Relaxed structures from a DFT study of Sc substituting for Al at the coincidence interface of Al3Sc(111) with N-terminated WC-type TaN(0001)

They can include metastable forms and reference structures, such as a clean host or a free molecule. Learned potentials proposed many of the starting structures, and made any amorphous part.

A periodic cell (Al53N48Sc19Ta36), relaxed in r2SCAN with the first 36 atoms held:
156
Lattice="8.6688 5.0049 0 -8.6688 5.0049 0 -2.8896 1.6683 22.9648" pbc="T T T"
Ta -2.89 1.668 19.296
Ta -7.229 4.173 19.303
Ta -4.33 4.173 19.303
Ta -1.45 4.173 19.303
Ta 1.45 4.173 19.303
Ta -8.669 6.667 19.303
Ta -5.779 6.673 19.296
Ta -2.89 6.667 19.303
Ta 0 6.673 19.296
Ta 2.89 6.667 19.303
Ta -4.339 9.178 19.303
Ta -1.44 9.178 19.303
N -5.779 3.336 20.667
N -2.89 3.285 20.737
N 0 3.336 20.667
N -10.158 5.864 20.737
N -7.18 5.864 20.737
N -4.378 5.864 20.737
N -1.401 5.864 20.737
N 1.401 5.864 20.737
N 4.379 5.864 20.737
N -5.779 8.29 20.737
N -2.89 8.341 20.667
N 0 8.29 20.737
Al -4.363 2.518 21.874
Al -1.417 2.518 21.874
Al -5.779 4.972 21.874
Al 0 4.972 21.874
Al -7.252 7.523 21.874
Al -4.307 7.523 21.874
Al -1.473 7.523 21.874
Al 1.473 7.523 21.874
Al -2.89 9.977 21.874
Sc -8.669 5.004 22.115
Sc -2.89 5.004 22.115
Sc 2.89 5.004 22.115
Sc -5.776 6.671 1.308
Sc 0.004 6.67 1.312
Sc 5.783 6.67 1.312
Al 0.003 1.637 1.422
Al -7.244 4.182 1.423
Al -4.308 4.181 1.423
Al -1.468 4.184 1.419
Al 1.471 4.182 1.423
Al 4.315 4.183 1.422
Al -2.885 6.643 1.422
Al 2.895 6.644 1.422
Al -1.418 9.185 1.423
Al -1.447 2.492 3.747
Al 1.459 2.493 3.746
Al -5.772 5.009 3.748
Al 0.006 5.012 3.748
Al -4.334 7.498 3.746
Sc -2.882 4.999 3.756
Sc 2.894 5.002 3.755
Al 5.784 5.009 3.752
Al -1.429 7.499 3.752
Al 1.445 7.502 3.75
Al 4.349 7.497 3.752
Sc 0.004 10.005 3.755
Al -1.443 0.833 6.105
Al -2.882 3.323 6.108
Sc 0.001 3.337 6.13
Al 2.896 3.328 6.097
Al -7.214 5.837 6.098
Al -4.325 5.833 6.093
Al -1.431 5.838 6.11
Al 1.446 5.837 6.104
Al 4.347 5.836 6.108
Al 0.008 8.33 6.107
Sc -5.77 3.333 6.154
Sc -2.881 8.336 6.154
Sc -5.723 6.641 8.424
Al 0.02 1.651 8.472
Al -4.323 4.149 8.504
Al -7.201 4.163 8.508
Al -1.416 4.154 8.511
Al 1.47 4.163 8.472
Al 4.352 4.155 8.507
Al -2.865 6.675 8.503
Sc 0.014 6.676 8.484
Al 2.898 6.683 8.493
Sc 5.784 6.659 8.484
Al -1.448 9.163 8.493
Sc -2.884 5.003 10.758
Sc 2.912 5.049 10.761
Sc -0.026 9.97 10.762
Al -4.289 2.49 10.919
Al -1.516 2.469 10.916
Sc 1.446 2.504 10.909
Al -5.76 5.036 10.905
Al -0.005 5.084 10.916
Al 5.777 5.05 10.92
Al -4.351 7.477 10.903
Al -1.409 7.476 10.919
Al 1.405 7.488 10.919
N -2.885 8.342 12.014
N 2.893 8.339 12.014
N -2.897 3.304 12.114
N -0.077 3.382 12.074
N -7.198 5.795 12.132
N -4.356 5.852 12.113
N -1.419 5.863 12.113
N 1.419 5.865 12.116
N 4.372 5.865 12.117
N -5.728 8.343 12.133
N -0.003 8.298 12.118
N -1.48 10.855 12.116
Ta -2.89 1.67 13.527
Ta -4.334 4.174 13.502
Ta -1.456 4.178 13.508
Ta 1.448 4.174 13.496
Ta -8.67 6.67 13.495
Ta -5.781 6.675 13.511
Ta -2.892 6.671 13.502
Ta -0.001 6.673 13.527
Ta 2.89 6.671 13.504
Ta -4.33 9.182 13.502
Ta -1.443 9.176 13.504
Ta 1.441 9.169 13.502
N -5.779 3.337 14.956
N -2.893 3.341 14.965
N 0 3.337 14.953
N -10.11 5.837 14.962
N -7.229 5.838 14.96
N -4.331 5.837 14.96
N -1.451 5.84 14.965
N 1.449 5.837 14.962
N 4.33 5.839 14.964
N -5.78 8.347 14.96
N -2.889 8.341 14.956
N -0.002 8.346 14.964
Ta -2.891 1.669 16.409
Ta -7.224 4.171 16.404
Ta -4.336 4.171 16.404
Ta -1.445 4.171 16.405
Ta 1.444 4.171 16.402
Ta -8.669 6.674 16.402
Ta -5.78 6.674 16.405
Ta -2.891 6.674 16.404
Ta -0.001 6.673 16.409
Ta 2.889 6.674 16.404
Ta -4.335 9.175 16.403
Ta -1.446 9.176 16.404
N -5.78 3.337 17.847
N 0 3.336 17.846
N -2.89 8.342 17.847
N -2.89 3.34 17.852
N -10.111 5.837 17.852
N -7.227 5.838 17.851
N -4.333 5.838 17.851
N -1.448 5.838 17.852
N 1.447 5.837 17.852
N 4.331 5.837 17.852
N -5.779 8.344 17.851
N 0 8.345 17.852

A periodic cell (Al53N48Sc19Ta36), relaxed in r2SCAN with the first 36 atoms held:
156
Lattice="8.6688 5.0049 0 -8.6688 5.0049 0 -2.8896 1.6683 22.9648" pbc="T T T"
Ta -2.89 1.668 19.296
Ta -7.229 4.173 19.303
Ta -4.33 4.173 19.303
Ta -1.45 4.173 19.303
Ta 1.45 4.173 19.303
Ta -8.669 6.667 19.303
Ta -5.779 6.673 19.296
Ta -2.89 6.667 19.303
Ta 0 6.673 19.296
Ta 2.89 6.667 19.303
Ta -4.339 9.178 19.303
Ta -1.44 9.178 19.303
N -5.779 3.336 20.667
N -2.89 3.285 20.737
N 0 3.336 20.667
N -10.158 5.864 20.737
N -7.18 5.864 20.737
N -4.378 5.864 20.737
N -1.401 5.864 20.737
N 1.401 5.864 20.737
N 4.379 5.864 20.737
N -5.779 8.29 20.737
N -2.89 8.341 20.667
N 0 8.29 20.737
Al -4.363 2.518 21.874
Al -1.417 2.518 21.874
Al -5.779 4.972 21.874
Al 0 4.972 21.874
Al -7.252 7.523 21.874
Al -4.307 7.523 21.874
Al -1.473 7.523 21.874
Al 1.473 7.523 21.874
Al -2.89 9.977 21.874
Sc -8.669 5.004 22.115
Sc -2.89 5.004 22.115
Sc 2.89 5.004 22.115
Sc -2.881 1.665 1.311
Sc -5.769 6.667 1.307
Sc 0.007 6.666 1.31
Al 0.013 1.627 1.413
Al -4.303 4.179 1.42
Al -1.462 4.182 1.417
Al 1.487 4.182 1.413
Al 4.324 4.181 1.423
Al -2.88 6.642 1.419
Al 2.899 6.638 1.419
Al -1.41 9.186 1.419
Al 1.43 9.183 1.422
Al -1.447 2.488 3.732
Al 1.484 2.481 3.718
Al -5.76 5 3.744
Sc -2.876 4.998 3.746
Al 0.012 5.016 3.733
Al 5.79 5.005 3.747
Al -4.319 7.495 3.743
Al 1.451 7.5 3.745
Al -4.314 2.49 3.753
Sc -8.656 4.998 3.758
Sc 2.902 4.998 3.758
Al -1.422 7.497 3.753
Sc 0.075 3.297 6.046
Al -1.439 0.841 6.108
Al -2.867 3.314 6.109
Al 2.93 3.313 6.101
Al -7.181 5.819 6.101
Al -4.304 5.822 6.112
Al -1.412 5.831 6.108
Al 1.445 5.831 6.107
Al 4.351 5.834 6.105
Al 0.013 8.332 6.104
Sc 2.892 8.325 6.149
Sc -2.871 8.352 6.149
Al 0.042 1.607 8.456
Al -4.308 4.146 8.502
Sc -1.327 4.103 8.511
Al 4.355 4.134 8.512
Al -7.178 4.174 8.514
Al 1.521 4.169 8.453
Sc 5.751 6.595 8.492
Sc -5.742 6.655 8.482
Al -2.853 6.667 8.505
Sc 0.057 6.738 8.492
Al 2.909 6.686 8.51
Al -1.443 9.156 8.508
Sc -2.894 5.008 10.784
Sc 2.895 5.018 10.773
Sc -0.008 10 10.774
Al -4.282 2.482 10.915
Al -1.487 2.535 10.937
Al 1.496 2.475 10.918
Al -5.779 5.049 10.925
Al -0.049 5.027 10.937
Al 5.778 5.057 10.929
Al -4.371 7.487 10.924
Al -1.399 7.474 10.915
Al 1.399 7.483 10.928
N -2.889 8.346 12.012
N 2.887 8.341 12.011
N -2.906 3.305 12.127
N 0.02 3.326 12.057
N 1.403 5.849 12.1
N -10.142 5.871 12.1
N -7.195 5.857 12.106
N -4.371 5.862 12.123
N -1.425 5.871 12.127
N 4.361 5.855 12.116
N -5.779 8.309 12.107
N 0 8.313 12.117
Ta -7.228 4.174 13.503
Ta -4.337 4.173 13.507
Ta -1.449 4.174 13.509
Ta 1.447 4.172 13.506
Ta -8.668 6.672 13.506
Ta -5.781 6.675 13.525
Ta -2.893 6.675 13.507
Ta -0.002 6.677 13.525
Ta 2.886 6.67 13.498
Ta 5.776 6.674 13.525
Ta -4.339 9.179 13.504
Ta -1.444 9.181 13.499
N -2.893 3.342 14.963
N 0 3.337 14.957
N -10.112 5.838 14.962
N -7.23 5.837 14.964
N -4.332 5.838 14.963
N -1.451 5.84 14.963
N 1.447 5.838 14.962
N 4.327 5.838 14.961
N -5.78 8.348 14.964
N -2.891 8.344 14.954
N -0.002 8.349 14.962
N 2.887 8.342 14.954
Ta -2.891 1.669 16.408
Ta -7.225 4.171 16.404
Ta -4.337 4.171 16.404
Ta -1.446 4.171 16.405
Ta 1.444 4.171 16.405
Ta -8.67 6.674 16.404
Ta -5.781 6.674 16.409
Ta -2.891 6.675 16.404
Ta -0.001 6.674 16.408
Ta 2.888 6.674 16.403
Ta -4.335 9.176 16.404
Ta -1.447 9.176 16.403
N -5.78 3.336 17.847
N -0.001 3.337 17.847
N -2.89 8.342 17.847
N -2.89 3.34 17.852
N -10.112 5.837 17.852
N -7.227 5.838 17.852
N -4.333 5.838 17.852
N -1.448 5.838 17.852
N 1.447 5.838 17.852
N 4.331 5.838 17.852
N -5.779 8.345 17.852
N -0.001 8.345 17.852

A periodic cell (Al53N48Sc19Ta36), relaxed in r2SCAN with the first 36 atoms held:
156
Lattice="8.6688 5.0049 0 -8.6688 5.0049 0 -2.8896 1.6683 22.9648" pbc="T T T"
Ta -2.89 1.668 19.296
Ta -7.229 4.173 19.303
Ta -4.33 4.173 19.303
Ta -1.45 4.173 19.303
Ta 1.45 4.173 19.303
Ta -8.669 6.667 19.303
Ta -5.779 6.673 19.296
Ta -2.89 6.667 19.303
Ta 0 6.673 19.296
Ta 2.89 6.667 19.303
Ta -4.339 9.178 19.303
Ta -1.44 9.178 19.303
N -5.779 3.336 20.667
N -2.89 3.285 20.737
N 0 3.336 20.667
N -10.158 5.864 20.737
N -7.18 5.864 20.737
N -4.378 5.864 20.737
N -1.401 5.864 20.737
N 1.401 5.864 20.737
N 4.379 5.864 20.737
N -5.779 8.29 20.737
N -2.89 8.341 20.667
N 0 8.29 20.737
Al -4.363 2.518 21.874
Al -1.417 2.518 21.874
Al -5.779 4.972 21.874
Al 0 4.972 21.874
Al -7.252 7.523 21.874
Al -4.307 7.523 21.874
Al -1.473 7.523 21.874
Al 1.473 7.523 21.874
Al -2.89 9.977 21.874
Sc -8.669 5.004 22.115
Sc -2.89 5.004 22.115
Sc 2.89 5.004 22.115
Sc -5.776 6.67 1.308
Sc 0.004 6.67 1.312
Sc 5.783 6.669 1.312
Al 0.004 1.637 1.422
Al -7.244 4.182 1.423
Al -4.308 4.181 1.423
Al -1.468 4.184 1.419
Al 1.472 4.182 1.423
Al 4.315 4.183 1.422
Al -2.885 6.643 1.421
Al 2.895 6.644 1.422
Al -1.418 9.185 1.423
Al -1.447 2.492 3.747
Al 1.459 2.493 3.746
Al -5.772 5.009 3.748
Al 0.007 5.012 3.748
Al -4.334 7.498 3.746
Sc -2.882 4.999 3.756
Sc 2.895 5.002 3.755
Al 5.784 5.009 3.752
Al -1.429 7.499 3.752
Al 1.445 7.502 3.75
Al 4.349 7.497 3.752
Sc 0.004 10.005 3.755
Al -1.443 0.833 6.105
Al -2.882 3.323 6.108
Sc 0.001 3.337 6.13
Al 2.896 3.328 6.097
Al -7.214 5.836 6.098
Al -4.325 5.832 6.093
Al -1.43 5.838 6.11
Al 1.446 5.837 6.104
Al 4.347 5.836 6.108
Al 0.008 8.33 6.107
Sc -5.769 3.332 6.154
Sc -2.881 8.336 6.153
Sc -5.723 6.641 8.424
Al 0.02 1.651 8.472
Al -4.323 4.149 8.503
Al -7.201 4.163 8.508
Al -1.415 4.154 8.511
Al 1.47 4.163 8.472
Al 4.352 4.155 8.507
Al -2.865 6.675 8.503
Sc 0.014 6.676 8.484
Al 2.898 6.683 8.493
Sc 5.784 6.659 8.484
Al -1.448 9.163 8.492
Sc -2.884 5.003 10.757
Sc 2.912 5.049 10.761
Sc -0.026 9.97 10.762
Al -4.289 2.49 10.919
Al -1.516 2.469 10.916
Sc 1.446 2.504 10.909
Al -5.76 5.036 10.904
Al -0.004 5.084 10.916
Al 5.777 5.05 10.92
Al -4.351 7.477 10.903
Al -1.409 7.476 10.919
Al 1.405 7.488 10.919
N -5.776 3.334 12.014
N -2.885 8.342 12.014
N -2.897 3.304 12.114
N -0.077 3.382 12.074
N -7.198 5.796 12.132
N -4.356 5.852 12.113
N -1.419 5.863 12.113
N 1.419 5.865 12.116
N 4.372 5.865 12.117
N -5.728 8.343 12.133
N -0.003 8.298 12.118
N -1.479 10.855 12.116
Ta -2.89 1.67 13.527
Ta -4.334 4.174 13.502
Ta -1.456 4.178 13.508
Ta 1.448 4.174 13.496
Ta -8.67 6.67 13.496
Ta -5.781 6.675 13.511
Ta -2.892 6.671 13.502
Ta -0.001 6.673 13.527
Ta 2.89 6.671 13.504
Ta -4.33 9.182 13.502
Ta -1.443 9.176 13.504
Ta 1.441 9.169 13.502
N -5.779 3.337 14.956
N -2.893 3.341 14.965
N 0 3.337 14.953
N -10.11 5.837 14.962
N -7.229 5.838 14.96
N -4.331 5.837 14.96
N -1.451 5.84 14.965
N 1.449 5.837 14.962
N 4.33 5.839 14.964
N -5.78 8.347 14.96
N -2.889 8.341 14.956
N -0.002 8.346 14.964
Ta -2.89 1.669 16.409
Ta -7.224 4.171 16.404
Ta -4.336 4.171 16.404
Ta -1.445 4.171 16.405
Ta 1.444 4.171 16.402
Ta -8.669 6.674 16.402
Ta -5.78 6.674 16.405
Ta -2.891 6.674 16.404
Ta -0.001 6.673 16.409
Ta 2.889 6.674 16.404
Ta -4.335 9.175 16.403
Ta -1.446 9.176 16.404
N -5.78 3.337 17.847
N 0 3.336 17.846
N -2.89 8.342 17.847
N -2.89 3.34 17.852
N -10.111 5.837 17.852
N -7.227 5.838 17.851
N -4.333 5.838 17.851
N -1.448 5.838 17.852
N 1.447 5.837 17.852
N 4.331 5.837 17.852
N -5.779 8.344 17.851
N 0 8.345 17.852

A periodic cell (Al54N48Sc18Ta36), relaxed in r2SCAN with the first 36 atoms held:
156
Lattice="8.6688 5.0049 0 -8.6688 5.0049 0 -2.8896 1.6683 22.9648" pbc="T T T"
Ta -2.89 1.668 19.296
Ta -7.229 4.173 19.303
Ta -4.33 4.173 19.303
Ta -1.45 4.173 19.303
Ta 1.45 4.173 19.303
Ta -8.669 6.667 19.303
Ta -5.779 6.673 19.296
Ta -2.89 6.667 19.303
Ta 0 6.673 19.296
Ta 2.89 6.667 19.303
Ta -4.339 9.178 19.303
Ta -1.44 9.178 19.303
N -5.779 3.336 20.667
N -2.89 3.285 20.737
N 0 3.336 20.667
N -10.158 5.864 20.737
N -7.18 5.864 20.737
N -4.378 5.864 20.737
N -1.401 5.864 20.737
N 1.401 5.864 20.737
N 4.379 5.864 20.737
N -5.779 8.29 20.737
N -2.89 8.341 20.667
N 0 8.29 20.737
Al -4.363 2.518 21.874
Al -1.417 2.518 21.874
Al -5.779 4.972 21.874
Al 0 4.972 21.874
Al -7.252 7.523 21.874
Al -4.307 7.523 21.874
Al -1.473 7.523 21.874
Al 1.473 7.523 21.874
Al -2.89 9.977 21.874
Sc -8.669 5.004 22.115
Sc -2.89 5.004 22.115
Sc 2.89 5.004 22.115
Sc -5.784 6.675 1.326
Sc -0.005 6.676 1.317
Sc 5.773 6.675 1.318
Al -0.005 1.644 1.429
Al -7.252 4.188 1.429
Al -4.319 4.187 1.432
Al -1.476 4.189 1.419
Al 1.46 4.186 1.432
Al 4.306 4.188 1.427
Al -2.895 6.651 1.431
Al 2.885 6.651 1.427
Al -1.429 9.19 1.427
Al -4.334 2.503 3.763
Al -1.461 2.501 3.752
Al 1.445 2.502 3.773
Sc -8.677 5.01 3.766
Al -5.786 5.019 3.783
Sc -2.896 5.009 3.769
Al -0.006 5.02 3.752
Sc 2.882 5.008 3.765
Al 5.77 5.017 3.761
Al -4.348 7.507 3.78
Al -1.443 7.507 3.764
Al 1.433 7.512 3.758
Al -1.447 0.85 6.116
Al -2.914 3.342 6.126
Sc -0.051 3.366 6.122
Al 1.429 5.834 6.114
Al 4.334 5.833 6.122
Al -1.463 5.856 6.128
Al 0.006 8.346 6.123
Al 2.875 3.295 6.173
Al -7.195 5.873 6.176
Al -4.386 5.867 6.182
Sc 2.882 8.316 6.161
Sc -2.868 8.364 6.16
Al 0.05 1.662 8.469
Al 1.477 4.133 8.469
Al 4.328 4.134 8.522
Al -7.193 4.195 8.527
Al -4.358 4.188 8.522
Al -1.432 4.164 8.506
Al -2.917 6.685 8.521
Sc 0 6.677 8.478
Al 2.889 6.685 8.499
Sc 5.778 6.672 8.478
Al -1.453 9.171 8.496
Al -5.711 6.64 8.623
Sc -2.866 4.991 10.765
Sc 2.912 5.07 10.768
Sc -0.044 9.959 10.771
Al -4.287 2.489 10.915
Al -1.506 2.471 10.906
Sc 1.465 2.494 10.875
Al -5.763 4.988 10.907
Al -0.001 5.075 10.906
Al 5.777 5.051 10.915
Al -4.311 7.502 10.905
Al -1.406 7.472 10.915
Al 1.406 7.488 10.911
N -2.872 8.345 12.027
N 2.896 8.327 12.029
N -2.896 3.3 12.114
N -0.067 3.376 12.061
N -7.189 5.789 12.112
N -4.364 5.857 12.081
N -1.415 5.864 12.113
N 1.416 5.865 12.114
N 4.378 5.865 12.117
N -5.717 8.337 12.114
N 0 8.292 12.119
N -1.481 10.857 12.114
Ta -2.887 1.669 13.526
Ta -4.332 4.174 13.498
Ta -1.452 4.175 13.504
Ta 1.451 4.169 13.487
Ta -8.664 6.669 13.486
Ta -5.778 6.673 13.501
Ta -2.891 6.67 13.498
Ta 0.001 6.671 13.525
Ta 2.892 6.668 13.505
Ta -4.328 9.18 13.5
Ta -1.439 9.176 13.505
Ta 1.444 9.169 13.5
N 0.003 3.335 14.948
N -5.776 3.336 14.954
N -2.891 3.341 14.962
N -10.106 5.836 14.959
N -7.227 5.837 14.955
N -4.331 5.837 14.955
N -1.45 5.838 14.962
N 1.451 5.834 14.959
N 4.332 5.837 14.963
N -5.778 8.345 14.955
N -2.887 8.339 14.954
N 0 8.345 14.963
Ta -2.889 1.668 16.408
Ta -7.223 4.17 16.402
Ta -4.335 4.17 16.402
Ta -1.444 4.17 16.403
Ta 1.445 4.169 16.399
Ta -8.667 6.673 16.399
Ta -5.779 6.673 16.401
Ta -2.89 6.673 16.402
Ta 0 6.672 16.408
Ta 2.89 6.672 16.403
Ta -4.334 9.174 16.402
Ta -1.444 9.175 16.403
N -5.779 3.336 17.846
N 0.001 3.336 17.845
N -7.226 5.838 17.849
N -4.332 5.837 17.85
N -5.779 8.343 17.849
N -2.889 8.341 17.846
N -2.889 3.34 17.851
N -10.11 5.837 17.851
N -1.448 5.837 17.851
N 1.448 5.836 17.851
N 4.332 5.837 17.851
N 0.001 8.344 17.851

A slab (Al53N48Sc19Ta36), relaxed in r2SCAN with the first 36 atoms held:
156
Lattice="8.6688 5.0049 0 -8.6688 5.0049 0 0 0 34.59" pbc="T T F"
Ta 0 1.662 13.432
Ta -7.229 4.173 13.432
Ta -4.33 4.173 13.432
Ta -1.45 4.173 13.432
Ta 1.45 4.173 13.432
Ta 4.33 4.173 13.432
Ta 7.229 4.173 13.432
Ta -5.779 6.672 13.426
Ta -2.89 6.667 13.432
Ta 0 6.672 13.426
Ta 2.89 6.667 13.432
Ta 5.779 6.672 13.426
N -5.779 3.336 14.796
N 0 3.336 14.796
N 5.779 3.336 14.796
N -1.489 0.859 14.867
N 1.489 0.859 14.867
N -2.89 3.285 14.867
N 2.89 3.285 14.867
N -4.378 5.864 14.867
N -1.401 5.864 14.867
N 1.401 5.864 14.867
N 4.379 5.864 14.867
N 0 8.29 14.867
Al -4.363 2.518 16.003
Al -1.417 2.518 16.003
Al 1.417 2.518 16.003
Al 4.362 2.518 16.003
Al -5.779 4.972 16.003
Al 0 4.972 16.003
Al 5.779 4.972 16.003
Al -1.473 7.523 16.003
Al 1.473 7.523 16.003
Sc 0 -0.001 16.244
Sc -2.89 5.004 16.244
Sc 2.89 5.004 16.244
Sc 1.444 2.501 5.19
N 1.445 0.919 6.388
N 0.074 3.292 6.387
N 2.814 3.293 6.387
N -1.44 0.839 6.5
N -2.848 3.325 6.486
N 5.735 3.326 6.487
N -5.79 3.381 6.485
N -4.342 5.843 6.5
N -1.413 5.808 6.486
N 1.445 5.832 6.5
N 4.3 5.809 6.485
N 0.01 8.386 6.486
Ta -4.309 4.154 7.543
Ta -2.863 6.659 7.543
Ta -0.002 6.701 7.545
Ta 2.891 6.702 7.543
Ta 5.754 6.658 7.543
Ta -1.468 9.157 7.545
Ta -0.05 1.637 7.623
Ta -7.224 4.207 7.581
Ta -1.411 4.15 7.582
Ta 1.444 4.229 7.623
Ta 4.301 4.152 7.582
Ta -5.729 6.644 7.623
N -2.891 3.339 9.132
N -0.002 3.336 9.113
N 2.893 3.337 9.113
N 5.782 3.338 9.133
N -7.224 5.834 9.112
N -4.332 5.837 9.145
N -1.448 5.837 9.132
N 1.445 5.839 9.146
N 4.339 5.837 9.131
N 7.223 5.836 9.146
N 0.002 8.336 9.133
N 2.888 8.336 9.131
Ta -2.89 1.669 10.533
Ta 0 1.667 10.538
Ta -4.336 4.169 10.532
Ta -1.448 4.171 10.531
Ta 1.445 4.17 10.538
Ta 4.338 4.172 10.531
Ta -5.779 6.672 10.538
Ta -2.89 6.674 10.533
Ta -0.001 6.672 10.533
Ta 2.891 6.672 10.532
Ta -1.444 9.174 10.533
Ta 1.445 9.171 10.531
N -2.89 3.339 11.994
N 0 3.336 11.991
N 2.89 3.338 11.995
N 5.779 3.336 11.989
N -7.226 5.836 11.995
N -4.331 5.836 11.994
N -1.447 5.836 11.994
N 1.448 5.838 11.995
N 4.333 5.836 11.994
N 7.226 5.836 11.995
N 0.001 8.343 11.994
N 2.889 8.341 11.989
Sc 0 3.335 18.419
Sc -2.89 8.34 18.414
Sc 2.89 8.339 18.414
Al -1.47 0.849 18.528
Al 1.471 0.85 18.527
Al -2.891 3.306 18.526
Al 2.889 3.302 18.524
Al -4.356 5.852 18.534
Al -1.422 5.853 18.528
Al 1.42 5.853 18.529
Al 4.359 5.855 18.526
Al -0.002 8.306 18.522
Sc -2.891 1.67 20.866
Al -0.004 1.68 20.867
Sc 2.883 1.671 20.87
Al -4.342 4.167 20.865
Al -1.442 4.169 20.867
Al 1.433 4.169 20.866
Al 4.335 4.171 20.856
Al 7.216 4.169 20.858
Al -2.89 6.683 20.865
Sc -0.002 6.672 20.867
Al 2.888 6.682 20.861
Al 1.445 9.174 20.856
Al -4.329 2.504 23.238
Al -1.438 2.513 23.241
Al 1.436 2.509 23.249
Al 4.337 2.515 23.22
Al -5.787 4.997 23.221
Sc -2.899 5.013 23.242
Al -0.004 4.997 23.244
Sc 2.888 5.013 23.235
Al 5.777 5.006 23.227
Sc 8.663 5.005 23.234
Al -1.442 7.505 23.238
Al 1.444 7.51 23.224
Sc 5.779 3.352 25.547
Sc 2.878 8.337 25.545
Al -1.435 0.843 25.63
Sc -0.013 3.347 25.646
Al -2.907 3.376 25.639
Al 2.903 3.371 25.615
Al -7.242 5.816 25.615
Al -4.34 5.843 25.607
Al -1.486 5.836 25.646
Al 1.443 5.83 25.629
Al 4.304 5.827 25.654
Al -0.002 8.381 25.654
Sc -2.845 1.707 27.944
Sc -0.006 6.624 27.945
Sc -5.762 6.67 27.908
Al 0.061 1.493 27.98
Al -4.372 4.193 28.031
Al 1.631 4.213 27.981
Al -2.923 6.703 28.036
Al 4.367 4.192 28.086
Al 2.926 6.674 28.11
Al 1.446 9.144 28.089
Al -1.422 9.152 28.109

A slab (Al53N48Sc19Ta36), relaxed in r2SCAN with the first 36 atoms held:
156
Lattice="8.6688 5.0049 0 -8.6688 5.0049 0 0 0 34.59" pbc="T T F"
Ta 0 1.662 13.432
Ta -7.229 4.173 13.432
Ta -4.33 4.173 13.432
Ta -1.45 4.173 13.432
Ta 1.45 4.173 13.432
Ta 4.33 4.173 13.432
Ta 7.229 4.173 13.432
Ta -5.779 6.672 13.426
Ta -2.89 6.667 13.432
Ta 0 6.672 13.426
Ta 2.89 6.667 13.432
Ta 5.779 6.672 13.426
N -5.779 3.336 14.796
N 0 3.336 14.796
N 5.779 3.336 14.796
N -1.489 0.859 14.867
N 1.489 0.859 14.867
N -2.89 3.285 14.867
N 2.89 3.285 14.867
N -4.378 5.864 14.867
N -1.401 5.864 14.867
N 1.401 5.864 14.867
N 4.379 5.864 14.867
N 0 8.29 14.867
Al -4.363 2.518 16.003
Al -1.417 2.518 16.003
Al 1.417 2.518 16.003
Al 4.362 2.518 16.003
Al -5.779 4.972 16.003
Al 0 4.972 16.003
Al 5.779 4.972 16.003
Al -1.473 7.523 16.003
Al 1.473 7.523 16.003
Sc 0 -0.001 16.244
Sc -2.89 5.004 16.244
Sc 2.89 5.004 16.244
N -1.448 0.841 6.5
N 1.442 0.841 6.5
N -5.783 3.343 6.5
N -2.893 3.343 6.5
N -0.003 3.343 6.5
N 2.886 3.343 6.5
N 5.776 3.343 6.5
N -4.338 5.846 6.5
N -1.448 5.846 6.5
N 1.441 5.846 6.5
N 4.331 5.846 6.5
N -0.003 8.348 6.5
Ta 0.001 1.667 7.558
Ta -4.333 4.169 7.558
Ta -1.444 4.169 7.558
Ta 1.446 4.169 7.558
Ta 4.335 4.169 7.558
Ta -5.778 6.671 7.559
Ta -2.889 6.671 7.558
Ta 0.001 6.671 7.559
Ta 2.891 6.671 7.558
Ta 5.78 6.671 7.559
Ta -1.444 9.174 7.558
Ta 1.446 9.174 7.558
N -2.889 3.334 9.135
N 0.001 3.334 9.134
N 2.891 3.334 9.135
N -7.223 5.837 9.135
N -4.333 5.837 9.135
N -1.444 5.837 9.135
N 1.446 5.836 9.135
N 4.335 5.837 9.135
N 7.225 5.836 9.135
N -2.889 8.339 9.134
N 0.001 8.339 9.135
N 2.891 8.339 9.134
Ta -2.89 1.667 10.535
Ta 0 1.668 10.534
Ta 2.89 1.667 10.535
Ta -7.224 4.17 10.534
Ta -4.334 4.17 10.534
Ta -1.445 4.17 10.534
Ta 1.445 4.17 10.534
Ta 4.335 4.17 10.534
Ta 7.224 4.17 10.534
Ta -2.889 6.673 10.534
Ta 0 6.672 10.535
Ta 2.89 6.673 10.534
N -1.442 0.832 11.995
N -5.779 3.336 11.99
N -2.889 3.338 11.995
N 0 3.336 11.99
N 2.89 3.338 11.995
N -7.226 5.837 11.995
N -4.332 5.837 11.995
N -1.447 5.837 11.995
N 1.448 5.837 11.995
N 4.332 5.837 11.995
N -2.889 8.341 11.99
N 0 8.343 11.995
Sc 0 3.336 18.419
Sc 5.779 3.336 18.414
Sc 2.889 8.34 18.415
Al 1.47 0.85 18.527
Al -1.47 0.85 18.528
Al -2.891 3.305 18.527
Al 2.889 3.303 18.524
Al -4.358 5.853 18.531
Al -1.421 5.854 18.53
Al 1.42 5.853 18.529
Al 4.358 5.854 18.529
Al -0.001 8.308 18.526
Sc -2.89 1.672 20.869
Al -0.001 1.678 20.864
Sc 2.886 1.67 20.866
Al -7.218 4.168 20.859
Al -4.34 4.169 20.864
Al -1.442 4.169 20.87
Al 1.437 4.167 20.864
Al 4.34 4.167 20.858
Al 7.218 4.166 20.86
Al -2.891 6.681 20.866
Sc -0.001 6.672 20.87
Al 2.891 6.682 20.862
Al -4.337 2.511 23.23
Al -1.441 2.511 23.245
Al 1.435 2.51 23.232
Al 4.336 2.508 23.226
Al -5.781 5.004 23.23
Al -0.005 5.002 23.248
Sc 2.89 5.01 23.233
Al 5.78 5 23.224
Sc 8.666 5.003 23.232
Al -1.452 7.506 23.23
Al 1.451 7.511 23.223
Sc -2.894 5.011 23.254
Al -1.423 0.822 25.617
Al 1.421 0.82 25.631
Sc 0.004 3.337 25.599
Sc 5.774 3.346 25.552
Al 2.892 3.369 25.629
Al -4.318 5.83 25.638
Al 1.472 5.828 25.621
Al 4.316 5.833 25.614
Sc 2.88 8.344 25.556
Al -0.004 8.364 25.611
Al -2.885 3.385 25.687
Al -1.481 5.814 25.69
Sc 2.889 1.672 27.927
Sc 5.762 6.636 27.915
Sc 0.031 6.713 27.916
Al 2.906 6.656 28.049
Al -1.419 9.175 28.047
Al -0.016 1.556 28.061
Al -4.375 4.136 28.102
Al -7.228 4.203 28.068
Al 1.537 4.249 28.065
Al 4.307 4.163 28.066
Al -2.881 6.732 28.099
Sc -1.437 4.171 28.409
